Relaxed point defects in Bi2SiS4 (Ccce)

Each is one defect in a periodic cell, named by the atoms that it adds and removes. Nearby atoms may have rearranged, and its site needn't be the most stable one. Unless it was free, the lattice is the bulk crystal's, which may come from another functional.

One Bi vacancy (Bi23S48Si12), relaxed in r2SCAN+rVV10:
83
Lattice="12.2466 0 0 -6.1233 -11.2262 0 -12.2466 0 -14.9044" pbc="T T T"
Bi -13.819 -7.551 -14.865
Bi -10.726 -7.507 -14.893
Si -6.106 -7.505 -14.88
Si -12.281 -3.713 -14.875
Bi -7.659 -3.7 -14.895
Bi -4.563 -3.66 -14.856
S -13.662 -10.084 -13.767
S -4.741 -8.741 -13.795
S -7.518 -6.345 -13.761
S -10.862 -4.876 -13.762
S -1.4 -2.492 -13.776
S -4.715 -1.131 -13.766
S -7.507 -10.11 -12.409
S 1.37 -1.109 -12.408
S -10.897 -8.659 -12.276
S -1.37 -6.312 -12.301
S -4.768 -4.904 -12.302
S -7.486 -2.553 -12.277
Bi -7.682 -7.651 -11.255
Bi -4.595 -7.54 -11.287
Bi -1.545 -3.686 -11.297
Bi -10.701 -11.198 -11.152
Si -6.129 -11.223 -11.203
Bi -10.703 -3.569 -11.249
Bi -7.679 -0.012 -11.159
Si -12.248 -7.458 -11.102
Si -6.134 -3.753 -11.105
S -4.729 -10.077 -10.027
S -1.417 -8.602 -9.958
S -10.836 -6.3 -9.992
S -7.543 -4.913 -9.993
S -4.715 -2.611 -9.961
S -1.405 -1.14 -10.025
S -10.866 -10.058 -8.609
S -7.523 -8.65 -8.6
S -4.743 -6.337 -8.631
S -1.39 -4.895 -8.613
S 1.385 -2.576 -8.598
S -7.519 -1.166 -8.613
Bi -4.581 -11.206 -7.472
Si -6.123 -7.486 -7.452
Bi -1.555 -7.419 -7.452
Bi 1.542 -7.399 -7.464
Bi -7.676 -3.811 -7.475
Bi -4.577 -3.79 -7.458
Bi -1.553 -0.016 -7.477
Si 6.119 -0.004 -7.453
Si -0.007 -3.744 -7.442
S -1.386 -10.071 -6.294
S -4.736 -8.643 -6.292
S -7.503 -6.34 -6.268
S 1.381 -4.882 -6.261
S -1.394 -2.581 -6.289
S -4.742 -1.165 -6.299
S -7.503 -10.061 -4.862
S 1.364 -1.151 -4.859
S 1.358 -8.611 -4.831
S -1.395 -6.26 -4.793
S -4.738 -4.95 -4.79
S 4.752 -2.601 -4.831
Si -6.135 -11.221 -3.694
Bi 1.532 -11.179 -3.721
Si -0.017 -7.458 -3.656
Si 6.128 -3.752 -3.656
Bi 4.581 -0.039 -3.733
Bi 4.586 -7.56 -3.606
Bi -4.583 -7.479 -3.646
Bi -1.548 -3.723 -3.645
Bi 1.528 -3.647 -3.579
S -1.417 -8.64 -2.538
S 1.387 -6.307 -2.501
S 4.726 -4.905 -2.503
S 7.527 -2.57 -2.536
S -4.733 -10.196 -2.421
S -1.407 -1.018 -2.419
S 1.392 -10.06 -1.149
S 4.762 -8.76 -1.067
S 7.522 -6.332 -1.132
S -1.414 -4.883 -1.132
S 1.34 -2.454 -1.06
S 4.715 -1.161 -1.144
Bi -6.129 -11.188 -0.276
Si -0.006 -11.225 -0.012
